Relaxed structures from a DFT study of Pd on Si's site paired with one Si vacancy in Pd2Si (P-62m)

They can include metastable forms and reference structures, such as a clean host or a free molecule. Learned potentials proposed many of the starting structures, and made any amorphous part.

A periodic cell (Pd73Si34), relaxed in r2SCAN:
107
Lattice="0 -11.2088 0 9.7071 5.6044 0 0 0 14.0048" pbc="T T T"
Pd 0.821 -9.745 0.028
Si 0.008 -7.49 0.033
Pd 4.132 -4.3 0.043
Pd 7.369 -1.43 0.039
Pd 4.892 0.111 0.021
Pd 1.543 -5.673 0.058
Si 0.036 -3.738 0.13
Pd 0.661 -1.438 0.065
Si 3.237 1.82 0.111
Si 6.434 -3.69 0.287
Pd 5.824 -5.845 1.717
Pd 2.012 -7.866 1.777
Si 3.264 -5.672 1.785
Si 9.598 -5.559 1.79
Pd 1.866 -3.512 1.822
Pd 8.49 -3.307 1.76
Pd 5.245 -2.178 1.766
Si 6.523 0.028 1.791
Pd 9.023 0.034 1.815
Pd 2.529 0.12 1.796
Pd 5.305 2.296 1.759
Pd 8.238 3.507 1.783
Si 3.286 -1.916 3.299
Pd 4.188 -4.183 3.435
Pd 0.857 -1.484 3.445
Pd 0.818 -9.717 3.535
Si 3.218 -9.349 3.52
Pd 4.093 -7.106 3.54
Pd 4.767 0.031 3.452
Si 6.484 -7.401 3.586
Pd 1.508 -5.694 3.563
Pd 7.957 -5.489 3.562
Si 0.021 -3.748 3.561
Si 9.618 -1.896 3.574
Pd 7.263 -1.497 3.564
Pd 7.328 1.529 3.559
Si 3.294 -5.581 5.229
Pd 2.046 -3.356 5.171
Pd 2.572 0.002 5.222
Si 6.403 0.003 5.239
Si 9.703 5.596 5.235
Pd 2.034 -7.874 5.297
Pd 5.782 -5.705 5.323
Pd 8.49 -3.357 5.315
Pd 4.95 -2.132 5.257
Pd 8.991 0.032 5.258
Pd 5.14 2.181 5.289
Pd 8.46 3.428 5.258
Si 6.451 -3.717 6.774
Pd 1.539 -5.605 6.911
Si 0.014 -3.732 6.931
Si 9.705 -1.873 6.945
Pd 7.301 -1.458 6.923
Pd 0.855 -9.762 6.999
Si 6.465 -7.461 7.042
Pd 7.985 -5.604 7.026
Pd 4.074 -4.132 7.003
Pd 0.893 -1.478 6.971
Pd 4.765 -0.007 7.05
Pd 7.315 1.517 7.005
Si 3.227 1.847 7.02
Pd 4.09 -7.1 7.074
Si 3.252 -1.876 7.141
Pd 1.891 -7.786 8.69
Si 3.208 -5.558 8.747
Pd 1.833 -3.446 8.701
Pd 8.414 -3.365 8.691
Pd 5.352 -2.336 8.692
Si 0.032 -0.036 8.743
Si 6.474 -0.037 8.743
Pd 9.034 -0.018 8.669
Pd 2.567 0.061 8.733
Pd 5.752 -5.529 8.798
Pd 5.183 2.144 8.803
Pd 8.527 3.388 8.771
Pd 0.822 -9.726 10.42
Si 6.465 -7.466 10.422
Pd 1.52 -5.643 10.447
Si 0.008 -3.728 10.439
Si 6.47 -3.737 10.441
Si 9.704 -1.879 10.433
Si 3.245 1.843 10.398
Pd 4.039 -7.111 10.452
Pd 8.01 -5.572 10.462
Pd 3.997 -4.021 10.542
Pd 7.366 -1.445 10.46
Pd 4.74 -0.147 10.535
Pd 7.369 1.465 10.461
Pd 0.981 -1.468 10.565
Si 3.254 -1.877 11.481
Pd 1.869 -7.818 12.222
Pd 5.766 -5.706 12.156
Si 3.2 -5.632 12.233
Si 9.704 -5.568 12.239
Pd 8.504 -3.311 12.217
Si 6.517 -0.009 12.241
Pd 9.063 -0.025 12.246
Pd 2.574 0.374 12.222
Pd 5.295 2.237 12.169
Pd 8.336 3.47 12.195
Pd 1.635 -3.588 12.258
Pd 5.538 -2.451 12.276
Pd 3.211 -1.871 13.82
Si 6.471 -7.462 13.913
Pd 4.052 -7.166 13.938
Pd 7.94 -5.5 13.956
Pd 7.401 1.502 13.99

A periodic cell (Pd73Si34), relaxed in r2SCAN:
107
Lattice="0 -11.2088 0 9.7071 5.6044 0 0 0 14.0048" pbc="T T T"
Pd 7.35 -1.46 0.045
Pd 7.993 -5.605 0.054
Pd 3.99 -4.067 0.06
Si 6.405 -3.716 0.196
Pd 1.886 -7.793 1.721
Pd 5.732 -5.741 1.674
Si 3.163 -5.611 1.712
Pd 8.546 -3.354 1.7
Pd 5.198 -2.151 1.73
Si 0.093 -0.072 1.708
Pd 2.597 0.094 1.738
Si 6.47 0.06 1.707
Pd 9.043 0.14 1.74
Pd 5.226 2.227 1.683
Pd 8.625 3.283 1.717
Pd 1.734 -3.482 1.782
Si 3.294 -1.877 3.208
Si 6.452 -7.442 3.365
Pd 4.023 -7.103 3.438
Pd 8.131 -5.749 3.433
Si 9.663 -1.89 3.386
Pd 0.856 -9.764 3.469
Si 3.216 -9.341 3.462
Pd 3.918 -4.175 3.455
Pd 0.974 -1.478 3.548
Pd 7.356 -1.312 3.475
Pd 4.784 0.061 3.457
Pd 7.307 1.556 3.516
Pd 1.475 -5.677 3.567
Si 0.009 -3.73 3.593
Pd 6.481 -3.758 3.682
Pd 5.784 -5.984 5.244
Pd 4.814 -2.034 5.226
Pd 2.006 -7.897 5.279
Si 3.231 -5.649 5.269
Pd 1.884 -3.464 5.348
Pd 8.743 -3.186 5.28
Si 0.032 0.018 5.264
Si 6.438 0.033 5.262
Pd 2.588 0.11 5.285
Pd 8.995 0.094 5.334
Pd 5.147 2.229 5.256
Pd 8.543 3.353 5.31
Si 6.454 -3.725 6.02
Pd 7.945 -5.486 6.941
Pd 1.529 -5.664 7.048
Pd 4.227 -4.153 6.963
Pd 7.208 -1.574 6.97
Pd 0.878 -1.453 7.04
Pd 4.772 0.051 7.044
Pd 7.29 1.51 7.039
Pd 0.872 -9.755 7.081
Si 6.476 -7.461 7.063
Pd 4.061 -7.109 7.056
Si 0.009 -3.738 7.077
Si 3.235 -1.871 7.063
Si 9.679 -1.872 7.104
Si 3.228 1.861 7.069
Pd 2.039 -3.389 8.703
Pd 8.973 -0.041 8.699
Pd 8.378 3.474 8.73
Pd 2.018 -7.86 8.813
Pd 5.805 -5.743 8.803
Si 3.288 -5.606 8.755
Si 9.662 -5.593 8.76
Pd 8.481 -3.348 8.771
Pd 5.006 -2.136 8.813
Pd 2.585 0.005 8.811
Si 6.438 -0.014 8.76
Pd 5.176 2.212 8.833
Pd 1.513 -5.612 10.429
Si 6.456 -3.726 10.357
Pd 0.825 -9.745 10.508
Pd 7.981 -5.57 10.53
Pd 4.091 -4.143 10.499
Si 0.014 -3.736 10.46
Si 9.693 -1.886 10.485
Pd 0.862 -1.491 10.475
Pd 7.319 -1.48 10.452
Pd 7.364 1.49 10.498
Si 6.468 -7.458 10.572
Pd 4.082 -7.075 10.592
Pd 4.793 -0.008 10.58
Si 3.232 1.864 10.561
Si 3.264 -1.876 10.728
Pd 1.871 -7.779 12.208
Pd 1.875 -3.448 12.18
Pd 5.385 -2.382 12.243
Pd 9.025 -0.061 12.213
Pd 2.554 0.065 12.189
Pd 5.241 2.2 12.245
Pd 8.446 3.436 12.244
Si 3.227 -5.542 12.274
Pd 5.778 -5.512 12.33
Pd 8.418 -3.378 12.281
Si 6.508 -0.057 12.264
Si 9.701 5.595 12.267
Si 6.45 -7.46 13.943
Pd 4.022 -7.146 13.941
Si 0.056 -3.688 13.918
Pd 0.974 -1.458 13.941
Pd 4.779 -0.062 13.939
Pd 7.368 1.507 13.944
Si 3.255 1.777 13.927
Pd 0.883 -9.754 13.966
Si 0.001 -7.492 13.981
Pd 1.506 -5.611 13.963

A periodic cell (Pd73Si34), relaxed in r2SCAN:
107
Lattice="0 -11.2088 0 9.7071 5.6044 0 0 0 14.0048" pbc="T T T"
Pd 0.852 -9.758 0.021
Si 0.009 -7.498 0.024
Pd 7.996 -5.606 0.018
Si 3.256 1.815 0.006
Pd 7.384 -1.421 0.075
Si 6.442 -3.726 0.269
Pd 5.716 -5.678 1.644
Pd 5.141 2.166 1.644
Pd 1.959 -7.825 1.716
Si 3.189 -5.59 1.693
Pd 8.499 -3.377 1.72
Si 0.093 -0.107 1.692
Si 6.443 0.053 1.704
Pd 9.031 0.194 1.736
Pd 8.634 3.303 1.663
Pd 1.728 -3.491 1.778
Pd 5.214 -2.169 1.754
Pd 2.605 0.077 1.751
Si 3.29 -1.887 3.256
Pd 0.854 -9.768 3.441
Si 6.448 -7.407 3.351
Pd 4.054 -7.098 3.418
Pd 8.117 -5.734 3.418
Si 9.664 -1.907 3.366
Pd 1.475 -5.713 3.537
Pd 3.911 -4.18 3.461
Pd 0.964 -1.476 3.54
Pd 7.375 -1.292 3.486
Pd 4.789 0.037 3.469
Pd 7.273 1.599 3.474
Si 3.226 1.86 3.462
Si 0.001 -3.728 3.562
Pd 6.46 -3.733 3.754
Si 6.437 0.082 5.247
Si 0.03 -11.19 5.251
Pd 2.058 -7.928 5.261
Pd 5.779 -5.976 5.256
Si 3.23 -5.681 5.253
Pd 1.838 -3.49 5.302
Pd 8.74 -3.211 5.252
Pd 4.751 -2.038 5.281
Pd 2.596 0.139 5.27
Pd 9.002 0.209 5.296
Pd 5.121 2.225 5.259
Pd 8.53 3.364 5.3
Si 6.444 -3.7 6.104
Pd 7.945 -5.499 6.944
Pd 4.165 -4.173 6.947
Pd 7.279 -1.502 6.878
Pd 1.532 -5.697 7.004
Pd 0.908 -1.452 7.01
Si 9.705 1.87 7.041
Pd 0.848 -9.748 7.06
Si 6.475 -7.442 7.09
Pd 4.078 -7.111 7.093
Si 9.686 -1.88 7.076
Pd 4.784 0.033 7.054
Pd 7.269 1.533 7.06
Si 3.228 1.858 7.062
Si 3.269 -1.882 7.264
Pd 1.914 -3.451 8.662
Pd 8.44 -3.35 8.732
Pd 5.307 -2.289 8.659
Pd 8.979 -0.019 8.682
Pd 2.575 0.081 8.742
Pd 8.421 3.474 8.741
Pd 1.995 -7.843 8.785
Pd 5.778 -5.661 8.819
Si 3.286 -5.558 8.781
Si 9.679 -5.617 8.756
Si 6.435 -0.045 8.78
Pd 5.145 2.136 8.871
Si 6.431 -3.728 10.339
Pd 0.806 -9.744 10.449
Pd 1.515 -5.63 10.414
Si 0.022 -3.698 10.372
Si 9.706 -1.887 10.444
Si 3.255 1.804 10.432
Pd 7.975 -5.562 10.526
Pd 4.014 -3.993 10.526
Pd 0.944 -1.46 10.502
Pd 7.359 -1.466 10.461
Pd 7.366 1.505 10.491
Si 6.46 -7.454 10.575
Pd 4.073 -7.094 10.556
Pd 4.719 -0.248 10.569
Si 0.002 -11.189 12.247
Pd 1.855 -7.81 12.209
Si 3.205 -5.569 12.224
Pd 1.687 -3.571 12.192
Si 6.504 -0.055 12.225
Pd 9.039 -0.009 12.23
Pd 2.544 0.309 12.206
Pd 5.162 2.119 12.185
Pd 8.453 3.444 12.248
Pd 5.756 -5.557 12.283
Pd 8.492 -3.329 12.287
Pd 5.598 -2.495 12.302
Si 3.323 -1.896 12.471
Si 6.441 -7.451 13.898
Pd 4.043 -7.122 13.909
Si 0.001 -3.719 13.949
Pd 1.075 -1.479 13.88
Pd 4.714 -0.165 13.882
Pd 7.296 1.515 13.926
Pd 1.519 -5.655 13.992
Pd 3.962 -3.984 13.982

A periodic cell (Pd73Si34), relaxed in r2SCAN:
107
Lattice="0 -11.2088 0 9.7071 5.6044 0 0 0 14.0048" pbc="T T T"
Si 0.005 -7.482 0.046
Pd 1.541 -5.672 0.026
Pd 4.143 -4.314 0.023
Si 6.454 -3.7 0.01
Pd 7.37 -1.425 0.038
Pd 4.894 0.112 0.025
Pd 0.811 -9.731 0.051
Si 0.037 -3.727 0.086
Si 3.228 1.811 0.089
Pd 8.275 3.465 1.748
Pd 1.954 -7.845 1.81
Pd 5.816 -5.79 1.762
Si 3.237 -5.684 1.763
Si 9.641 -5.589 1.757
Pd 1.856 -3.496 1.78
Pd 8.387 -3.387 1.798
Pd 5.361 -2.284 1.791
Pd 2.526 0.109 1.786
Si 6.546 0.058 1.756
Pd 9.049 0.063 1.785
Pd 5.358 2.317 1.764
Si 3.25 -1.873 3.242
Pd 4.105 -4.157 3.421
Pd 0.827 -1.495 3.43
Pd 4.788 0.031 3.412
Pd 4.08 -7.111 3.547
Pd 7.985 -5.591 3.544
Si 3.217 1.844 3.532
Pd 0.82 -9.739 3.56
Si 6.47 -7.463 3.597
Pd 1.524 -5.636 3.566
Si 0.026 -3.745 3.554
Si 6.47 -3.704 3.58
Si 9.704 -1.884 3.598
Pd 7.363 -1.44 3.557
Pd 7.359 1.498 3.555
Si 3.278 -5.552 5.246
Pd 2.052 -3.317 5.21
Pd 5.055 -2.166 5.161
Pd 2.588 -0.14 5.175
Pd 1.984 -7.825 5.262
Pd 5.792 -5.564 5.263
Pd 8.377 -3.416 5.288
Si 0.009 -0.066 5.25
Si 6.426 0.009 5.252
Pd 9.002 0.05 5.314
Pd 5.18 2.18 5.252
Pd 8.466 3.394 5.287
Pd 0.882 -9.775 6.896
Pd 1.548 -5.6 6.948
Si 9.706 -1.87 6.897
Si 6.465 -7.448 7.033
Pd 4.095 -7.091 6.978
Pd 7.997 -5.601 7.039
Pd 4.106 -4.115 7.011
Si 0.006 -3.731 7.014
Pd 0.883 -1.479 7.031
Pd 7.264 -1.482 6.964
Pd 4.753 -0.008 6.986
Pd 7.296 1.525 7.048
Si 3.238 1.856 6.957
Si 3.246 -1.873 7.122
Si 6.475 -3.729 7.29
Pd 8.591 -3.281 8.622
Pd 1.959 -7.841 8.661
Pd 5.752 -5.668 8.739
Si 3.241 -5.578 8.747
Pd 1.871 -3.455 8.724
Pd 5.122 -2.223 8.747
Pd 9.018 -0.018 8.664
Pd 2.575 0.141 8.719
Si 0.034 0.017 8.768
Si 6.415 -0.042 8.76
Pd 5.108 2.135 8.776
Pd 8.5 3.441 8.812
Si 6.484 -7.394 10.425
Pd 1.506 -5.685 10.427
Pd 7.972 -5.427 10.432
Si 0 -3.733 10.409
Si 9.659 -1.887 10.446
Pd 7.333 -1.488 10.406
Pd 7.338 1.489 10.438
Pd 0.828 -9.708 10.453
Pd 4.056 -7.093 10.465
Pd 1.007 -1.466 10.549
Si 3.245 1.864 10.471
Pd 4.018 -4.09 10.558
Pd 4.725 -0.108 10.569
Si 3.3 -1.916 11.431
Pd 8.305 3.516 12.141
Pd 1.925 -7.837 12.239
Pd 5.793 -5.791 12.229
Si 3.219 -5.642 12.228
Si 9.651 -5.542 12.197
Pd 1.631 -3.599 12.224
Pd 5.558 -2.434 12.186
Si 6.52 -0.046 12.207
Pd 9.047 -0.038 12.213
Pd 2.537 0.328 12.244
Pd 5.283 2.243 12.178
Pd 8.543 -3.247 12.269
Pd 3.253 -1.895 13.802
Si 6.472 -7.465 13.944
Pd 7.407 1.501 13.937
Pd 4.045 -7.18 13.992
Pd 7.96 -5.52 13.968
Pd 0.687 -1.433 13.993

A periodic cell (Pd73Si34), relaxed in r2SCAN:
107
Lattice="0 -11.2088 0 9.7071 5.6044 0 0 0 14.0048" pbc="T T T"
Si 0.009 -7.478 0.004
Pd 1.539 -5.684 0
Pd 7.933 -5.456 -0.001
Pd 4.027 -4.106 0.007
Pd 7.332 -1.464 0.167
Si 6.375 -3.672 0.79
Pd 8.595 3.382 1.593
Pd 2.018 -7.892 1.734
Pd 5.757 -5.955 1.66
Si 3.223 -5.642 1.717
Pd 1.758 -3.5 1.745
Pd 8.713 -3.278 1.745
Pd 4.804 -1.998 1.683
Si 0.089 -0.03 1.668
Si 6.349 0.067 1.698
Pd 9.016 0.218 1.692
Pd 5.057 2.165 1.659
Pd 2.632 0.177 1.759
Pd 6.414 -3.716 3.196
Pd 7.263 1.609 3.415
Pd 4.058 -7.091 3.509
Pd 1.462 -5.73 3.485
Pd 8.113 -5.702 3.464
Pd 3.885 -4.17 3.519
Si 3.268 -1.868 3.534
Pd 0.934 -1.466 3.453
Pd 7.359 -1.289 3.477
Si 9.695 1.88 3.453
Pd 0.873 -9.769 3.555
Si 3.227 -9.336 3.554
Si 6.459 -7.387 3.563
Si 9.647 -1.924 3.586
Pd 4.779 0.062 3.551
Pd 1.75 -3.477 5.244
Pd 8.482 -3.381 5.248
Si 0.022 -0.055 5.248
Si 6.495 0.102 5.238
Pd 9.018 0.228 5.242
Pd 2.016 -7.865 5.298
Pd 5.753 -5.702 5.27
Si 3.174 -5.648 5.256
Pd 5.056 -2.113 5.289
Pd 2.577 -0.043 5.296
Pd 5.216 2.268 5.288
Pd 8.537 3.321 5.252
Si 6.451 -3.712 6.71
Pd 4.025 -4.116 6.911
Pd 7.362 -1.419 6.887
Pd 0.831 -9.752 7.001
Si 3.23 -9.343 7.04
Si 6.456 -7.448 7.045
Pd 1.508 -5.667 7.017
Pd 7.982 -5.626 6.956
Si 9.695 -1.902 6.989
Pd 0.879 -1.475 7.035
Pd 4.791 0.034 7.027
Pd 4.098 -7.083 7.093
Pd 7.297 1.529 7.069
Si 9.7 1.862 7.068
Si 3.267 -1.841 7.205
Pd 5.38 -2.359 8.595
Pd 1.961 -7.829 8.736
Pd 1.896 -3.427 8.696
Pd 8.332 -3.412 8.661
Pd 8.99 -0.003 8.725
Pd 2.57 0.086 8.717
Si 3.274 -5.495 8.77
Pd 5.768 -5.426 8.751
Si 6.443 -0.044 8.78
Pd 8.438 3.434 8.79
Si 9.682 5.577 8.753
Pd 5.183 2.128 8.858
Pd 0.784 -9.729 10.391
Pd 4.087 -7.067 10.439
Pd 1.521 -5.623 10.418
Si 0.032 -3.699 10.392
Si 9.698 -1.876 10.401
Si 3.251 1.823 10.376
Si 6.47 -7.461 10.518
Pd 7.98 -5.571 10.523
Si 6.436 -3.732 10.473
Pd 0.953 -1.461 10.522
Pd 7.337 -1.483 10.455
Pd 7.385 1.49 10.535
Pd 4.003 -3.912 10.572
Pd 4.715 -0.278 10.556
Pd 1.906 -7.823 12.149
Pd 2.535 0.323 12.138
Pd 5.154 2.15 12.114
Si 3.212 -5.591 12.194
Pd 5.748 -5.645 12.192
Si 9.704 -5.565 12.247
Pd 1.694 -3.578 12.228
Pd 8.561 -3.25 12.24
Si 6.516 -0.091 12.237
Si 3.352 -1.889 12.272
Pd 9.031 -0.09 12.27
Pd 8.46 3.482 12.305
Pd 5.616 -2.532 12.407
Si 6.467 -7.438 13.839
Pd 4.701 -0.105 13.794
Pd 4.041 -7.125 13.87
Pd 1.128 -1.447 13.895
Pd 7.268 1.517 13.917
Pd 0.872 -9.748 13.967
Si 0.007 -3.703 13.972
Si 3.252 1.833 13.951

A periodic cell (Pd73Si34), relaxed in r2SCAN:
107
Lattice="0 -11.2088 0 9.7071 5.6044 0 0 0 14.0048" pbc="T T T"
Pd 0.744 -9.702 0.006
Pd 1.56 -5.713 0.006
Pd 7.405 -1.397 0.006
Si 3.221 -9.33 0.052
Si 0.001 -7.472 0.079
Pd 4.125 -7.115 0.072
Pd 7.955 -5.619 0.072
Si 6.489 -3.728 0.052
Pd 7.336 1.526 0.072
Si 9.706 1.85 0.052
Si 6.472 3.737 0.056
Pd 1.714 -3.507 1.738
Pd 5.417 -2.366 1.738
Pd 2.577 0.27 1.737
Pd 1.995 -7.843 1.778
Si 3.242 -5.528 1.797
Pd 8.389 -3.41 1.778
Si 0.063 -0.043 1.797
Si 6.403 -0.032 1.797
Pd 9.031 0.045 1.778
Pd 5.761 -5.559 1.852
Pd 5.171 2.164 1.851
Pd 8.484 3.396 1.852
Pd 0.774 -9.702 3.51
Si 0.001 -7.472 3.511
Pd 4.106 -7.073 3.541
Pd 1.545 -5.687 3.51
Pd 8 -5.623 3.541
Si 0 -3.719 3.461
Si 6.457 -3.745 3.461
Pd 7.389 -1.423 3.51
Pd 7.309 1.488 3.541
Si 3.251 1.86 3.461
Si 6.472 3.737 3.547
Pd 3.96 -3.973 3.567
Pd 1.051 -1.442 3.567
Pd 4.698 -0.188 3.567
Pd 1.637 -3.585 5.245
Pd 5.522 -2.394 5.245
Pd 2.549 0.375 5.245
Pd 2.009 -7.859 5.287
Si 3.239 -5.597 5.279
Pd 5.758 -5.548 5.29
Pd 8.368 -3.414 5.287
Si 3.236 -1.868 5.334
Si 0.005 -0.005 5.279
Si 6.465 -0.001 5.279
Pd 9.039 0.065 5.287
Pd 5.162 2.156 5.29
Pd 8.495 3.393 5.29
Pd 3.94 -3.917 6.934
Pd 1.11 -1.453 6.934
Pd 4.659 -0.234 6.934
Pd 0.784 -9.722 7.029
Si 0.001 -7.472 7.036
Pd 1.557 -5.669 7.029
Si 6.459 -3.733 7.05
Pd 7.368 -1.422 7.029
Si 6.472 3.736 6.969
Pd 4.127 -7.069 7.056
Pd 7.993 -5.643 7.056
Si 0.01 -3.726 7.05
Pd 7.295 1.505 7.056
Si 3.24 1.855 7.05
Pd 1.971 -7.837 8.739
Si 3.233 -5.444 8.74
Pd 5.712 -5.411 8.737
Pd 8.406 -3.392 8.739
Si 0.14 -0.077 8.74
Si 6.335 -0.082 8.74
Pd 9.038 0.021 8.739
Pd 5.066 2.048 8.737
Pd 8.637 3.364 8.737
Pd 1.708 -3.475 8.795
Pd 5.392 -2.388 8.795
Pd 2.609 0.259 8.795
Si 6.472 3.737 10.345
Si 0.001 -7.472 10.409
Pd 4.109 -7.068 10.387
Pd 8.003 -5.628 10.387
Pd 7.303 1.488 10.387
Pd 0.759 -9.699 10.503
Si 3.239 -9.328 10.497
Pd 1.55 -5.702 10.503
Si 6.482 -3.745 10.497
Pd 7.4 -1.411 10.503
Si 9.695 1.864 10.497
Pd 4 -4.021 10.614
Pd 0.99 -1.453 10.614
Pd 4.718 -0.13 10.614
Si 3.236 -1.868 11.592
Pd 2.079 -7.905 12.248
Pd 5.822 -5.762 12.191
Si 3.264 -5.708 12.239
Si 9.603 -5.577 12.239
Pd 8.294 -3.452 12.248
Si 6.548 0.077 12.239
Pd 9.043 0.148 12.248
Pd 5.315 2.319 12.191
Pd 8.278 3.444 12.191
Pd 1.671 -3.594 12.266
Pd 5.514 -2.36 12.266
Pd 2.523 0.351 12.266
Pd 4.132 -4.282 13.954
Pd 3.236 -1.868 13.969
Pd 0.697 -1.437 13.954
Pd 4.879 0.115 13.954

A periodic cell (Pd73Si34), relaxed in r2SCAN:
107
Lattice="0 -11.2088 0 9.7071 5.6044 0 0 0 14.0048" pbc="T T T"
Pd 3.188 -1.907 0
Pd 7.321 1.57 0
Si 9.683 1.835 -0.001
Pd 1.703 -3.6 1.742
Pd 5.468 -2.365 1.667
Si 6.51 0.021 1.75
Pd 2.042 -7.904 1.791
Si 3.258 -5.678 1.754
Si 9.622 -5.549 1.754
Pd 8.521 -3.29 1.81
Pd 9.042 0.132 1.784
Pd 2.536 0.287 1.77
Pd 5.213 2.232 1.828
Pd 8.236 3.518 1.809
Pd 5.803 -5.782 1.854
Si 3.26 -1.893 2.512
Pd 4.018 -4.04 3.417
Si 6.46 -3.716 3.401
Pd 0.949 -1.477 3.398
Pd 4.733 -0.137 3.448
Pd 1.539 -5.693 3.528
Si 0.001 -3.741 3.538
Pd 7.372 -1.433 3.515
Pd 0.835 -9.731 3.575
Si 0.006 -7.494 3.587
Si 6.467 -7.449 3.643
Pd 4.083 -7.095 3.599
Pd 8.001 -5.552 3.567
Pd 7.304 1.499 3.552
Si 3.257 1.834 3.56
Si 3.233 -5.545 5.249
Pd 5.755 -5.452 5.237
Pd 1.822 -3.449 5.246
Si 0.047 -0.042 5.245
Si 6.444 -0.035 5.243
Pd 8.526 3.387 5.221
Pd 1.991 -7.845 5.314
Pd 8.415 -3.382 5.296
Pd 5.35 -2.348 5.255
Pd 2.587 0.076 5.276
Pd 9.031 0.06 5.269
Pd 5.112 2.104 5.26
Pd 0.823 -9.753 7
Si 0.015 -7.492 7
Si 6.475 -7.46 7.001
Pd 4.143 -7.071 7.002
Pd 1.538 -5.644 7
Pd 7.985 -5.637 7.001
Pd 4.016 -4.079 6.999
Si 0.011 -3.745 7.001
Si 6.475 -3.715 7
Si 3.227 -1.866 6.99
Pd 0.894 -1.472 6.999
Pd 7.377 -1.426 6.999
Pd 4.786 -0.101 6.999
Pd 7.305 1.523 7.003
Si 3.238 1.832 7.001
Pd 1.988 -7.844 8.685
Pd 8.417 -3.38 8.703
Pd 5.351 -2.35 8.746
Pd 2.588 0.074 8.723
Pd 9.032 0.054 8.731
Pd 5.108 2.099 8.742
Si 3.233 -5.542 8.752
Pd 5.754 -5.449 8.765
Pd 1.823 -3.447 8.754
Si 0.05 -0.042 8.755
Si 6.442 -0.04 8.758
Pd 8.53 3.387 8.779
Pd 0.836 -9.732 10.424
Si 0.006 -7.494 10.414
Si 6.467 -7.449 10.352
Pd 4.082 -7.096 10.399
Pd 8.002 -5.551 10.431
Pd 7.305 1.498 10.444
Si 3.257 1.832 10.441
Pd 1.539 -5.692 10.472
Si 0.002 -3.742 10.461
Pd 7.371 -1.434 10.487
Pd 4.018 -4.04 10.586
Si 6.46 -3.716 10.601
Pd 0.949 -1.477 10.605
Pd 4.733 -0.138 10.556
Si 3.26 -1.894 11.491
Pd 5.803 -5.786 12.145
Pd 2.042 -7.904 12.21
Si 3.258 -5.681 12.245
Si 9.62 -5.549 12.246
Pd 8.523 -3.29 12.191
Si 6.514 0.024 12.25
Pd 9.042 0.136 12.216
Pd 2.535 0.287 12.231
Pd 5.22 2.237 12.171
Pd 8.232 3.517 12.191
Pd 1.703 -3.6 12.26
Pd 5.468 -2.365 12.334
Pd 0.802 -9.735 14.003
Si 6.497 -7.36 14.003
Pd 4.115 -7.145 14.003
Pd 1.519 -5.761 14.003
Pd 7.905 -5.413 14.003
Pd 4.163 -4.345 14
Si 9.678 -1.927 14.003
Pd 0.613 -1.45 14.001
Pd 7.414 -1.388 14.002
Pd 4.884 0.082 14
Si 3.258 1.851 14.002

A periodic cell (Pd73Si34), relaxed in r2SCAN:
107
Lattice="0 -11.2088 0 9.7071 5.6044 0 0 0 14.0048" pbc="T T T"
Pd 0.761 -9.672 0.009
Pd 4.111 -7.115 0.02
Pd 1.56 -5.718 0.011
Pd 7.951 -5.597 0.017
Pd 4.126 -4.282 0.041
Pd 3.288 -1.811 0.049
Pd 0.703 -1.441 0.013
Si 6.481 3.711 0.007
Si 6.463 0.006 1.652
Pd 9.028 0.05 1.748
Pd 2.041 -7.899 1.805
Si 3.243 -5.673 1.791
Pd 5.806 -5.72 1.831
Si 9.668 -5.567 1.769
Pd 1.701 -3.578 1.755
Pd 8.358 -3.394 1.777
Pd 5.506 -2.338 1.751
Pd 2.542 0.339 1.761
Pd 5.181 2.164 1.758
Pd 8.334 3.444 1.813
Si 3.242 -1.87 2.518
Pd 4.021 -4.027 3.443
Pd 0.975 -1.46 3.435
Pd 1.53 -5.681 3.538
Pd 7.378 -1.421 3.539
Pd 4.726 -0.131 3.464
Pd 7.288 1.471 3.509
Si 9.69 1.862 3.511
Pd 0.783 -9.705 3.557
Pd 4.116 -7.098 3.577
Pd 7.999 -5.607 3.572
Si 6.475 -3.724 3.551
Si 9.698 -1.868 3.554
Si 3.241 1.851 3.571
Si 6.478 3.727 3.593
Pd 8.549 3.346 5.234
Pd 2.004 -7.855 5.296
Si 3.235 -5.554 5.253
Pd 5.752 -5.466 5.26
Pd 1.798 -3.457 5.266
Pd 8.375 -3.406 5.308
Pd 5.326 -2.305 5.285
Si 0.036 -0.035 5.259
Si 6.447 -0.011 5.254
Pd 2.575 0.134 5.285
Pd 9.021 0.084 5.278
Pd 5.131 2.118 5.253
Pd 0.801 -9.729 7.016
Pd 4.142 -7.081 7.006
Pd 1.529 -5.665 6.996
Pd 7.988 -5.658 7.017
Pd 4.011 -4.07 7.014
Si 0.002 -3.746 7.01
Si 6.463 -3.71 7.027
Si 3.24 -1.851 6.959
Si 9.7 -1.875 7.029
Pd 0.916 -1.446 7.015
Pd 7.361 -1.419 7.018
Pd 4.782 -0.063 7.017
Pd 7.293 1.509 7.031
Si 3.233 1.854 7.017
Si 6.474 3.73 7.043
Pd 2.008 -7.855 8.708
Si 3.214 -5.558 8.745
Pd 5.749 -5.468 8.744
Pd 1.762 -3.47 8.743
Pd 8.377 -3.398 8.73
Pd 5.311 -2.269 8.767
Si 0.058 -0.027 8.778
Pd 9.022 0.036 8.76
Pd 2.599 0.16 8.771
Pd 5.135 2.116 8.797
Pd 8.563 3.348 8.794
Si 6.434 -0.028 8.854
Pd 4.101 -7.057 10.424
Pd 7.984 -5.61 10.427
Si 6.488 3.715 10.406
Pd 0.788 -9.675 10.466
Pd 1.544 -5.685 10.482
Pd 3.994 -4.03 10.525
Si 6.461 -3.711 10.461
Si 9.666 -1.848 10.516
Pd 7.324 1.459 10.525
Si 3.266 1.862 10.504
Si 9.697 1.855 10.523
Pd 0.979 -1.47 10.567
Pd 7.365 -1.417 10.569
Pd 4.758 -0.068 10.685
Si 3.269 -1.83 11.461
Pd 2.051 -7.88 12.232
Pd 5.796 -5.652 12.195
Si 3.261 -5.642 12.243
Si 9.653 -5.584 12.236
Pd 8.347 -3.444 12.229
Pd 5.454 -2.412 12.244
Pd 9.087 0.076 12.24
Pd 5.334 2.407 12.183
Pd 8.354 3.454 12.194
Pd 1.75 -3.557 12.264
Pd 2.476 0.3 12.252
Pd 4.964 0.153 13.724
Si 9.669 -1.85 13.913
Pd 7.38 -1.398 13.913
Si 6.487 -3.725 14
Pd 7.366 1.507 13.958
Si 3.283 1.845 13.972
Si 9.695 1.851 13.984
